Relaxed structures: amorphous SiO2/HfO2 with an oxide layer of 75% Ac and 25% Ta

Each slab has the added oxide between SiO2 below and HfO2 above. Learned potentials melted, quenched and relaxed it. DFT then relaxed only its middle, for up to 12 steps.

A slab (Ac6Hf24O110Si24Ta2), relaxed in r2SCAN:
166
Lattice="10.5 0 0 0 10.5 0 0 0 30" pbc="T T F"
O 6.755 5.609 5.443
O 3.919 6.022 5.433
O 10.026 8.776 5.449
O 9.316 6.219 5.45
O 8.464 3.611 5.617
O 1.366 6.71 5.616
O 8.96 0.891 5.832
Si 8.218 5.173 6.016
Si 10.4 7.28 6.017
O 2.693 2.35 6.13
Si 5.292 5.45 6.116
O 5.055 3.831 6.184
O 0.951 0.298 6.297
Si 9.948 10.167 6.3
Si 8.991 2.382 6.536
Si 2.692 6.386 6.467
O 4.995 1.237 6.824
Si 4.161 2.634 6.802
O 0.071 2.704 6.809
Si 1.38 1.749 6.895
O 3.12 7.67 7.361
O 5.299 9.043 7.436
O 5.401 6.365 7.483
O 2.547 5.173 7.56
O 8.339 5.241 7.635
O 10.437 7.407 7.648
O 9.418 9.768 7.798
O 8.08 2.36 7.89
Si 5.199 0.071 7.95
Si 4.609 7.704 8.018
O 3.86 3.095 8.324
O 1.715 1.569 8.459
Si 9.597 8.398 8.648
O 6.625 0.3 8.658
O 3.906 0.121 8.929
Si 3.162 4.442 8.888
O 8.208 7.57 8.917
Si 8.342 5.941 9.076
Si 7.483 1.586 9.208
Si 2.554 0.71 9.558
O 9.778 5.353 9.578
O 4.628 7.753 9.634
O 4.258 5.223 9.738
O 1.835 4.297 9.797
O 1.92 9.769 9.989
O 6.469 2.536 10.074
O 10.143 8.601 10.12
O 8.666 1.15 10.246
O 7.282 5.603 10.234
Si 0.378 4.559 10.453
Si 4.268 6.546 10.655
O 2.628 1.654 10.846
O 10.335 3.061 10.77
Si 0.739 9.359 10.989
Si 9.763 1.651 11.357
O 2.873 6.823 11.356
O 0.241 0.293 11.572
Si 6.001 2.755 11.628
O 0.552 5.633 11.67
O 4.442 3.174 11.763
Si 6.832 5.669 11.778
O 5.378 6.37 11.801
Si 3.127 2.345 12.248
O 6.801 4.098 12.229
O 1.088 8.344 12.221
Si 1.56 6.734 12.294
O 6.4 1.598 12.637
O 9.48 1.882 12.894
O 7.695 6.45 12.907
O 1.997 3.25 12.981
O 3.462 1.095 13.235
O 1.858 6.197 13.769
O 7.877 9.997 14.041
Ac 5.402 10.245 14.072
Ac 1.184 0.476 14.194
Ac 7.991 2.939 14.339
Si 7.196 6.812 14.452
O 5.801 7.619 14.51
Ta 1.538 4.436 14.681
O 10.103 4.33 14.756
O 0.1 9.067 15.078
O 3.461 4.276 15.182
O 7.041 5.394 15.282
O 8.353 7.586 15.315
Ta 8.863 9.553 15.477
O 9.656 0.912 15.634
O 6.082 1.574 15.616
O 1.403 2.58 15.614
O 3.476 10.069 15.76
Ac 4.699 6.068 16.271
O 1.351 5.394 16.354
Ac 3.683 2.367 16.757
O 8.484 2.8 16.923
Ac 9.241 5.731 16.88
Hf 10.477 2.15 17.088
O 7.729 9.945 17.069
Hf 7.008 1.478 17.368
O 2.972 7.382 17.519
O 5.423 8.259 17.61
Hf 3.71 9.279 17.565
O 1.701 1.048 17.651
O 4.976 0.475 17.981
O 5.996 3.132 18.055
O 3.575 4.532 18.088
O 0.327 3.883 18.26
Hf 1.875 5.901 18.267
O 0.286 7.122 18.389
O 9.934 0.884 18.618
O 8.18 7.474 18.638
Hf 6.906 9.002 18.834
O 8.358 4.841 19.062
O 7.064 0.662 19.278
O 3.072 9.946 19.427
Hf 1.471 0.692 19.596
Hf 6.774 3.844 19.729
O 3.082 2.083 19.82
Hf 4.76 0.621 20.032
Hf 9.712 7.748 19.998
Hf 9.882 4.006 20.084
Hf 3.717 4.081 20.143
O 2.303 5.359 20.165
Hf 8.878 0.693 20.294
O 5.466 5.218 20.303
O 8.302 2.663 20.411
O 8.323 9.259 20.354
O 5.611 9.365 20.47
O 0.369 9.534 20.459
O 0.368 2.179 20.625
O 5.504 2.441 20.646
O 10.332 5.873 20.649
O 4.283 0.57 22.237
O 9.533 0.575 22.235
O 4.287 4.07 22.238
O 9.536 4.076 22.236
O 4.289 7.575 22.24
O 9.54 7.568 22.238
O 1.558 0.569 22.431
O 6.807 0.571 22.434
O 1.562 4.07 22.433
O 6.811 4.071 22.432
O 1.566 7.569 22.431
O 6.814 7.569 22.433
Hf 0.444 2.32 22.718
Hf 5.693 2.321 22.721
Hf 0.446 5.821 22.722
Hf 5.697 5.82 22.722
Hf 0.446 9.318 22.718
Hf 5.694 9.319 22.722
Hf 3.029 0.569 23.82
Hf 8.278 0.571 23.819
Hf 3.029 4.068 23.822
Hf 8.281 4.071 23.821
Hf 3.032 7.569 23.823
Hf 8.283 7.569 23.822
O 1.88 2.318 24.247
O 4.32 2.32 24.19
O 7.13 2.322 24.249
O 9.571 2.323 24.187
O 4.324 5.817 24.191
O 9.574 5.82 24.193
O 1.882 9.318 24.247
O 4.324 9.321 24.195
O 7.133 9.319 24.248
O 9.573 9.322 24.186
O 1.883 5.82 24.251
O 7.134 5.82 24.25

A slab (Ac6Hf24O110Si24Ta2), relaxed in r2SCAN:
166
Lattice="10.5 0 0 0 10.5 0 0 0 30" pbc="T T F"
O 10.09 9.16 5.337
O 9.346 1.275 5.421
O 10.116 6.56 5.406
O 9.196 4.045 5.552
O 2.081 8.043 5.646
Si 0.441 7.893 5.918
O 7.469 5.895 6.087
Si 9.2 10.285 6.112
Si 9.087 5.543 6.197
O 4.703 9.292 6.236
O 7.614 9.796 6.209
Si 9.341 2.633 6.341
O 5.853 1.203 6.403
O 4.55 5.86 6.393
Si 3.198 8.731 6.718
Si 6.062 10.117 6.748
O 5.995 3.833 6.864
Si 6.083 5.442 6.86
O 0.166 2.857 7.244
Si 6.465 2.39 7.346
O 8.076 2.392 7.321
O 2.293 9.936 7.312
O 10.027 10.475 7.518
Si 3.392 6.002 7.594
O 0.282 7.858 7.559
O 1.754 5.787 7.661
O 9.614 5.577 7.774
O 3.493 7.612 7.871
Si 1.002 10.329 8.212
O 6.267 6.156 8.303
Si 0.398 6.431 8.37
O 6.15 9.936 8.364
O 3.85 4.76 8.564
O 1.461 1.271 8.793
Si 0.568 2.601 8.786
O 6.029 2.026 8.864
O 1.585 3.718 9.311
O 0.885 9.448 9.594
Si 3.072 4 9.808
Si 6.161 6.669 9.845
Si 5.522 9.56 9.817
O 9.911 2.422 9.924
O 0.38 6.855 9.93
O 3.961 9.441 9.874
O 6.488 8.233 10.116
Si 5.502 2.04 10.313
O 3.98 2.685 10.302
O 4.658 6.54 10.439
O 7.046 5.539 10.659
Si 0.413 8.338 10.661
O 5.711 0.502 10.821
O 2.771 4.966 11.095
O 6.535 2.884 11.233
O 9.462 8.726 11.3
Si 10.199 1.993 11.501
Si 6.554 4.447 11.743
Si 4.005 5.802 11.713
O 1.155 1.461 11.79
Ac 3.154 0.092 11.855
O 1.457 8.386 11.928
O 9.073 0.818 11.952
O 5.021 4.637 12.195
O 9.828 3.305 12.405
Si 9.16 9.764 12.535
O 4.971 9.123 12.618
O 3.804 6.76 12.983
O 7.43 4.288 13.064
O 6.469 6.837 13.122
O 7.775 9.592 13.332
Si 5.09 7.762 13.384
Ac 6.931 1.545 13.604
Si 1.223 8.633 13.598
O 10.369 9.59 13.607
O 4.213 1.896 13.687
Si 9.939 3.503 14.025
O 2.401 9.613 14.095
Ta 7.603 5.828 14.334
O 1.058 7.289 14.407
O 1 3.445 14.473
O 9.411 4.988 14.544
O 9.097 2.331 14.754
Hf 2.896 2.899 14.754
O 5.167 7.939 14.998
O 6.017 0.017 15.128
O 8.366 7.397 15.117
Ta 7.29 9.101 15.388
O 6.569 5.21 15.641
O 8.489 10.305 15.868
O 3.532 4.104 16.148
Ac 3.93 10.07 16.094
O 2.475 1.628 16.155
Ac 0.155 6.555 16.392
Ac 10.416 0.93 16.558
Ac 4.734 6.249 16.885
O 6.609 8.492 17.067
O 10.267 8.716 17.147
O 2.971 8.056 17.237
O 4.536 1.41 17.976
Hf 3.265 2.864 18.006
O 9.052 2.082 18.301
O 1.257 2.413 18.43
O 8.764 4.998 18.418
O 1.139 5.07 18.439
O 4.451 4.428 18.588
O 1.317 10.244 18.683
O 8.272 10.109 18.752
O 4.756 9.483 18.86
Hf 10.163 3.602 19.002
Hf 2.812 8.715 19.132
Hf 6.726 8.734 19.082
Hf 10.007 8.991 19.075
O 6.143 6.752 19.27
O 0.983 7.744 19.678
O 8.529 7.712 19.667
O 3.398 6.943 19.842
Hf 4.876 0.807 20.029
O 3.206 2.058 20.039
Hf 8.359 1.133 20.119
O 6.545 1.877 20.067
Hf 8.144 5.813 20.08
Hf 4.804 5.456 20.245
Hf 1.521 5.905 20.22
Hf 1.392 1.1 20.253
O 10.146 2.305 20.574
O 10.076 5.011 20.655
O 6.515 9.894 20.721
O 2.984 10.077 20.712
O 10.108 10.233 20.692
O 2.987 4.656 20.792
O 6.612 4.696 20.756
O 4.824 0.749 22.364
O 1.313 0.754 22.36
O 8.325 0.754 22.362
O 1.308 6.002 22.357
O 4.824 5.999 22.359
O 8.312 6.004 22.36
O 4.816 3.473 22.548
O 1.319 8.729 22.546
O 1.313 3.478 22.55
O 8.314 3.477 22.552
O 4.821 8.726 22.552
O 8.32 8.727 22.557
Hf 3.065 4.592 22.838
Hf 6.565 4.596 22.843
Hf 10.063 4.597 22.841
Hf 3.07 9.845 22.843
Hf 6.572 9.844 22.846
Hf 10.069 9.849 22.844
Hf 1.314 2.012 23.942
Hf 4.817 2.011 23.943
Hf 8.316 2.011 23.943
Hf 1.316 7.262 23.937
Hf 4.819 7.258 23.94
Hf 8.318 7.259 23.944
O 3.067 0.72 24.311
O 6.573 0.721 24.315
O 10.069 0.72 24.317
O 3.066 5.969 24.302
O 6.567 5.969 24.316
O 10.063 5.97 24.312
O 3.066 3.161 24.368
O 6.562 3.162 24.372
O 10.064 3.163 24.37
O 3.067 8.409 24.368
O 6.567 8.411 24.374
O 10.072 8.412 24.37

A slab (Ac6Hf24O110Si24Ta2), relaxed in r2SCAN:
166
Lattice="10.5 0 0 0 10.5 0 0 0 30" pbc="T T F"
O 8.869 8.301 5.357
O 10.175 5.834 5.478
O 0.759 0.532 5.614
O 6.502 7.397 5.604
O 6.655 10.052 5.607
O 6.299 2.237 5.744
O 0.396 3.266 5.66
O 8.28 4 5.758
O 0.887 8.255 5.919
Si 10.03 7.358 6.045
Si 7.415 8.677 6.001
Si 9.808 4.388 6.153
O 5.803 4.938 6.156
Si 6.811 3.659 6.35
Si 0.844 1.93 6.465
Si 6.358 0.833 6.588
Si 0.954 9.727 6.6
Si 6.037 6.415 6.799
O 2.39 1.992 7.028
O 4.859 0.7 7.304
O 2.43 9.941 7.268
O 4.779 7.23 7.441
O 7.738 0.859 7.487
O 9.678 7.114 7.608
O 7.6 8.695 7.644
O 10.159 9.803 7.622
Si 3.263 0.778 7.739
O 10.222 1.77 7.665
O 9.866 4.404 7.768
O 6.827 3.411 7.947
O 7.197 6.24 7.958
Si 9.21 0.554 8.134
Si 8.287 7.394 8.376
O 2.878 5.903 8.509
O 4.265 3.652 8.765
Si 3.914 7.117 8.784
O 1.642 3.737 9.07
Si 5.834 3.428 9.242
Si 0.078 4.167 9.172
O 3.06 0.99 9.306
Si 3.017 4.499 9.288
O 3.074 8.352 9.428
O 8.959 0.289 9.715
O 5.006 6.821 9.936
O 5.963 2.038 10.036
O 0.018 5.544 9.959
O 8.649 7.395 9.951
O 9.97 2.984 10.092
O 6.129 4.571 10.368
O 0.752 7.895 10.554
Si 10.022 6.883 10.701
O 3.508 4.824 10.834
Si 2.235 8.438 10.837
Si 2.781 0.854 10.876
Si 5.024 5.605 10.978
O 1.983 10.001 11.243
Si 8.685 0.099 11.33
O 1.738 2.038 11.399
O 4.248 0.785 11.548
Si 5.794 1.426 11.542
Si 0.126 2.497 11.491
O 7.083 0.402 11.651
O 9.706 1.271 12.01
O 9.199 9.275 12.048
O 2.962 7.75 12.093
O 9.817 6.38 12.235
O 0.059 3.737 12.504
O 5.107 6.001 12.497
O 5.706 2.343 12.842
Si 0.025 5.217 13.186
Ac 3.596 3.815 13.418
O 1.53 5.484 13.679
Ta 4.017 7.453 13.748
O 5.403 8.598 13.787
Ac 0.17 10.123 14.045
Ac 7.916 7.851 14.346
O 2.463 1.995 14.511
O 9.515 5.269 14.45
O 8.458 10.284 14.484
O 8.071 2.746 14.764
O 4.331 5.895 14.827
Ac 6.453 0.86 15.008
O 2.837 8.143 15.043
O 10.247 8.119 15.114
O 7.041 5.695 15.483
O 4.558 3.147 15.6
Ta 8.294 4.238 15.725
Si 3.334 2.003 15.894
O 4.064 0.575 16.139
Ac 1.064 6.235 16.136
O 6.769 8.978 16.243
Hf 5.187 5.16 16.578
O 9.887 4.129 16.8
O 6.862 3.665 17.009
O 2.483 2.544 17.143
O 3.249 5.179 17.063
Ac 3.314 9.018 17.48
O 5.462 6.895 17.792
Hf 6.877 8.603 18.122
O 1.168 7.724 18.182
O 8.73 7.669 18.333
O 1.307 10.351 18.388
O 1.291 5.178 18.541
O 5.288 9.858 18.538
O 8.431 10.155 18.473
Hf 2.914 3.808 18.642
O 5.011 4.439 18.692
O 8.398 5.136 18.683
Hf 10.151 3.993 18.847
Hf 10.23 9.019 18.852
Hf 6.941 3.719 19.047
O 8.773 2.59 19.251
O 1.126 2.795 19.497
O 3.544 1.986 19.561
O 6.439 1.949 19.744
O 3.378 7.465 19.716
Hf 4.979 6.28 19.888
Hf 1.688 0.962 19.992
Hf 1.574 6.572 20.001
O 6.664 7.471 20.005
Hf 4.952 0.606 20.07
Hf 8.268 0.836 20.063
Hf 8.494 6.538 20.107
O 10.296 7.719 20.391
O 3.123 5.039 20.474
O 10.212 10.48 20.455
O 6.718 4.995 20.59
O 10.168 5.118 20.556
O 6.752 10.15 20.642
O 3.182 10.17 20.563
O 1.456 0.969 22.183
O 4.96 0.964 22.182
O 8.464 0.968 22.186
O 1.46 6.219 22.195
O 4.962 6.215 22.191
O 8.467 6.217 22.19
O 1.463 3.692 22.39
O 4.959 3.688 22.38
O 8.465 3.691 22.385
O 1.464 8.939 22.382
O 4.965 8.937 22.377
O 8.468 8.94 22.38
Hf 3.212 4.806 22.678
Hf 6.712 4.805 22.671
Hf 10.214 4.808 22.679
Hf 3.214 10.054 22.662
Hf 6.716 10.055 22.666
Hf 10.215 10.059 22.668
Hf 1.461 2.217 23.773
Hf 4.96 2.217 23.768
Hf 8.462 2.219 23.772
Hf 1.464 7.473 23.777
Hf 4.965 7.471 23.772
Hf 8.467 7.471 23.773
O 3.21 0.923 24.133
O 6.711 0.924 24.138
O 10.212 0.926 24.143
O 3.214 6.178 24.149
O 6.717 6.175 24.143
O 3.214 3.365 24.205
O 6.709 3.365 24.195
O 10.211 3.368 24.205
O 10.213 6.178 24.152
O 3.217 8.62 24.196
O 6.715 8.617 24.194
O 10.215 8.622 24.2

A slab (Ac6Hf24O110Si24Ta2), relaxed in r2SCAN:
166
Lattice="10.5 0 0 0 10.5 0 0 0 30" pbc="T T F"
O 4.819 0.511 5.421
O 2.461 5.691 5.585
O 5.513 8.206 5.573
O 2.208 0.648 5.749
O 7.657 6.452 5.726
O 1.726 8.403 5.688
O 7.354 10.024 5.689
O 10.147 10.12 5.662
O 3.628 3.132 5.776
O 5.112 5.533 5.762
O 10.402 6.494 5.955
Si 5.764 9.775 6.017
Si 3.611 1.467 6.098
Si 3.704 4.766 6.188
Si 6.106 6.777 6.165
Si 1.471 6.856 6.223
Si 1.202 9.896 6.168
Si 8.765 9.824 6.506
Si 8.962 6.721 6.697
O 8.879 8.307 7.102
O 5.441 9.821 7.624
O 8.666 0.412 7.696
O 3.866 1.414 7.698
O 8.414 3.063 7.843
O 3.632 4.993 7.809
O 1.766 6.825 7.832
O 6.324 6.992 7.771
O 1.096 9.805 7.772
O 8.94 5.704 7.977
Si 5.03 0.634 8.515
Si 7.987 1.631 8.493
O 6.371 1.542 8.565
Si 3.048 6.274 8.653
Si 8.961 4.293 8.773
O 4.09 7.516 8.852
O 0.04 3.918 9.134
Si 5.665 7.396 9.197
Si 1.054 10.258 9.317
O 1.129 1.394 9.375
O 4.371 0.493 9.963
O 8.463 1.403 10.043
Si 1.014 2.889 10.006
O 2.479 5.795 10.04
O 6.081 8.727 10.015
O 10.152 9.907 10.012
O 7.985 4.419 10.082
O 2.59 3.264 10.248
O 5.989 6.177 10.192
O 2.115 9.356 10.161
O 5.327 3.766 10.585
Si 9.04 0.138 10.898
Si 6.572 4.823 10.854
Si 3.866 3.472 11.237
O 8.131 9.407 11.347
O 0.283 2.882 11.457
Si 6.562 9.129 11.541
Si 4.45 0.579 11.577
Si 2.386 5.953 11.623
Si 2.36 8.931 11.728
O 5.947 0.106 11.961
O 3.078 7.42 11.96
O 4.083 2.088 12.08
O 0.924 5.749 12.131
O 3.482 4.796 12.194
O 9.47 0.766 12.345
O 3.442 10.023 12.256
O 6.899 5.045 12.406
O 6.283 8.036 12.631
O 1.035 8.908 12.582
Si 10.355 2.073 12.789
Ac 9.418 5.445 13.228
O 1.046 1.446 13.645
O 9.555 3.044 13.808
Ac 5.071 6.515 13.84
O 9.33 7.555 14.419
Ac 0.13 9.646 14.529
O 0.802 5.404 15.098
O 4.215 8.516 15.058
O 7.125 6.568 15.388
O 7.838 9.373 15.51
Si 8.21 7.819 15.557
O 2.031 0.206 15.743
O 3.543 5.538 15.749
Ac 0.796 2.603 15.796
Ac 7.166 1.124 16.212
O 1.819 7.988 16.259
Ta 3.284 9.478 16.285
Ta 1.87 6.033 16.433
O 6.51 3.878 16.455
O 4.724 0.256 16.697
O 9.363 4.238 16.692
O 9.541 1.065 16.754
Hf 7.712 5.303 16.974
O 8.842 7.292 17.006
O 1.702 4.278 17.396
Ac 4.428 4.141 17.805
O 3.258 6.304 18.31
O 3.342 9.231 18.317
O 6.214 1.834 18.381
O 3.42 2.089 18.426
O 0.621 6.229 18.37
O 6.085 6.165 18.375
O 0.762 2.262 18.521
Hf 10.275 4.153 18.547
O 8.588 9.562 18.503
O 0.592 9.464 18.591
O 5.867 9.269 18.68
Hf 4.64 0.527 18.795
Hf 9.829 0.737 18.845
Hf 9.821 7.862 18.767
O 8.582 5.346 18.927
Hf 4.62 7.656 18.988
O 8.837 2.702 19.077
Hf 2.155 2.345 20.021
Hf 2.024 5.934 20.028
Hf 7.194 2.261 20.106
O 3.103 4.195 20.076
Hf 7.147 5.968 20.145
Hf 1.954 9.392 20.105
Hf 7.306 9.427 20.094
O 8.393 7.657 20.197
O 3.193 0.501 20.303
O 8.417 0.622 20.394
O 3.194 7.685 20.423
O 0.664 0.649 20.544
O 6.276 4.117 20.456
O 0.574 4.281 20.455
O 0.616 7.668 20.522
O 5.87 0.618 20.571
O 5.869 7.572 20.607
O 1.815 2.388 22.204
O 7.068 2.389 22.222
O 1.811 5.887 22.204
O 7.063 5.892 22.221
O 1.817 9.401 22.205
O 7.072 9.398 22.223
O 4.542 2.391 22.414
O 9.786 2.389 22.409
O 4.537 5.892 22.408
O 9.783 5.888 22.405
O 4.543 9.393 22.413
O 9.789 9.39 22.41
Hf 0.403 0.64 22.691
Hf 5.657 0.642 22.708
Hf 0.399 4.138 22.688
Hf 5.653 4.141 22.704
Hf 0.398 7.639 22.687
Hf 5.652 7.642 22.705
Hf 3.062 2.39 23.795
Hf 8.32 2.386 23.805
Hf 3.061 5.89 23.793
Hf 8.317 5.887 23.804
Hf 3.065 9.393 23.793
Hf 8.322 9.389 23.805
O 1.772 0.645 24.166
O 4.212 0.64 24.227
O 7.026 0.641 24.184
O 9.469 0.638 24.225
O 1.768 4.142 24.161
O 4.208 4.143 24.222
O 7.022 4.14 24.178
O 9.465 4.137 24.223
O 1.769 7.643 24.156
O 4.207 7.641 24.224
O 7.023 7.641 24.178
O 9.465 7.635 24.22

A slab (Ac6Hf24O110Si24Ta2), relaxed in r2SCAN:
166
Lattice="10.5 0 0 0 10.5 0 0 0 30" pbc="T T F"
O 3.032 5.545 5.331
O 3.666 2.724 5.407
O 1.016 7.548 5.365
O 8.821 7.913 5.632
O 10.329 9.98 5.556
O 4.324 0.111 5.792
O 6.169 8.656 5.756
O 1.853 0.997 5.939
O 6.963 6.157 5.995
Si 2.386 6.914 6.013
O 3.54 8.05 5.993
Si 10.304 8.427 6.034
O 9.912 2.078 6.052
Si 3.625 4.202 6.097
Si 3.38 1.358 6.259
Si 7.364 7.682 6.299
Si 4.714 9.126 6.337
Si 0.332 0.782 6.374
O 7.902 3.769 6.484
O 5.187 4.408 6.464
O 10.488 4.592 6.776
Si 6.7 4.818 6.841
Si 9.413 3.357 6.919
O 2.556 3.998 7.32
O 1.871 6.428 7.496
Si 1.29 4.928 7.732
O 10.494 8.426 7.664
O 3.558 1.579 7.866
O 7.48 7.823 7.899
O 4.841 9.188 7.938
O 0.295 0.471 7.978
O 9.469 2.91 8.48
O 6.757 5.049 8.453
Si 10.331 9.633 8.753
O 4.723 3.605 9.08
Si 4.144 2.081 9.279
O 1.182 4.867 9.347
Si 7.814 8.356 9.406
O 8.876 9.613 9.35
Si 5.186 9.75 9.407
O 5.196 0.862 9.604
Si 5.6 4.894 9.616
O 4.596 6.242 9.736
O 0.997 9.341 9.859
O 6.567 9.203 9.958
Si 9.263 2.89 10.062
O 4.155 8.926 10.339
O 8.166 7.222 10.446
O 3.03 1.959 10.486
O 0.319 2.562 10.512
Si 0.535 4.195 10.624
O 9.393 4.467 10.624
Si 4.152 7.38 10.85
O 8.21 2.063 10.936
O 6.327 4.636 10.988
O 2.52 7.433 11.244
Si 1.609 8.849 11.258
Si 2.874 1.221 11.94
O 2.38 10.148 11.941
O 1.212 4.392 12.07
O 4.904 7.012 12.233
O 0.374 8.344 12.174
Ac 7.434 6.134 12.344
Si 8.217 2.067 12.58
O 4.329 1.364 12.658
O 1.715 1.928 12.885
O 8.287 0.55 13.1
O 6.827 2.658 13.15
O 9.599 2.846 13.117
Si 0.736 3.191 13.194
O 4.515 3.928 13.382
Ac 3.085 5.723 13.543
Si 5.174 2.488 13.556
O 8.45 8.425 13.562
O 9.832 6.023 13.683
Ta 10.37 7.768 13.924
Si 8.699 9.918 14.139
O 10.316 9.893 14.436
O 1.116 3.946 14.54
O 1.683 7.785 14.495
O 5.165 1.897 15.049
O 7.953 10.05 15.58
O 7.485 5.12 15.678
Ac 1.864 9.94 15.745
O 3.701 5.841 15.902
Ac 9.944 4.938 16.008
O 9.814 7.625 15.978
Ac 6.793 1.616 16.655
O 9.305 2.654 16.724
O 1.821 1.96 16.774
Hf 8.69 8.851 17.096
O 7.071 7.588 17.198
Hf 6.69 5.527 17.326
O 2.442 8.073 17.282
O 10.295 10.181 17.368
Ta 3.085 6.316 17.557
Hf 0.074 1.672 17.832
O 1.359 5.436 17.897
O 4.688 1.411 18.118
O 6.719 3.602 18.078
Hf 3.14 2.59 18.208
O 7.366 10.182 18.216
O 4.991 6.602 18.289
O 3.903 4.428 18.408
O 8.291 5.444 18.625
O 1.616 0.592 18.904
O 4.581 9.4 18.936
Hf 6.217 8.357 18.954
O 1.19 3.052 19.285
O 8.485 8.324 19.308
O 9.205 1.764 19.426
Ac 1.415 8.696 19.536
Hf 7.782 3.333 19.74
O 2.846 6.639 19.688
Hf 1.185 5.124 19.985
Hf 8.249 0.05 20.118
Hf 4.861 0.526 20.063
O 6.741 1.638 20.14
O 0.017 6.796 20.13
O 3.486 2.085 20.24
Hf 4.641 5.545 20.186
Hf 8.545 6.475 20.321
O 6.406 6.899 20.335
Hf 1.697 1.426 20.632
O 6.371 4.373 20.734
O 9.66 4.448 20.675
O 6.458 9.665 20.729
O 10.06 9.958 20.795
O 2.947 4.511 20.857
O 2.921 10.142 20.857
O 1.206 0.518 22.39
O 4.713 0.52 22.384
O 8.216 0.514 22.393
O 1.202 5.765 22.39
O 4.711 5.765 22.386
O 8.208 5.764 22.39
O 1.206 3.241 22.578
O 4.709 3.243 22.579
O 8.207 3.236 22.579
O 1.21 8.493 22.581
O 4.714 8.495 22.569
O 8.216 8.49 22.581
Hf 2.957 4.361 22.871
Hf 6.46 4.361 22.873
Hf 9.956 4.36 22.871
Hf 2.963 9.612 22.867
Hf 6.467 9.612 22.868
Hf 9.963 9.613 22.879
Hf 1.208 1.776 23.97
Hf 4.71 1.778 23.968
Hf 8.209 1.776 23.974
Hf 1.207 7.027 23.97
Hf 4.71 7.03 23.963
Hf 8.209 7.025 23.971
O 2.965 0.488 24.335
O 6.461 0.489 24.337
O 2.958 5.74 24.336
O 6.46 5.739 24.342
O 9.957 5.736 24.342
O 9.964 0.487 24.35
O 2.958 2.929 24.398
O 6.458 2.93 24.403
O 9.957 2.928 24.399
O 2.964 8.179 24.392
O 6.458 8.18 24.393
O 9.96 8.178 24.406
